Relaxed surfaces of Ru3Sc2Sn2 (I4/mmm)

Miller indices refer to the conventional cell with roughly a = 3.2 Å, c = 22.8 Å. A slab's termination, or an adsorbate's site, needn't be the most stable one. Unless it was free, the lattice is the bulk crystal's, which may come from another functional.

A (001) slab (Ru3Sc2Sn2), relaxed in r2SCAN:
7
Lattice="3.3223 0 0 0 3.3223 0 0 0 24.0027" pbc="T T F"
Sn 0 0 7.413
Ru 1.661 1.661 8.849
Sc 0 0 10.477
Ru 1.661 1.661 12.001
Sc 0 0 13.525
Ru 1.661 1.661 15.154
Sn 0 0 16.59
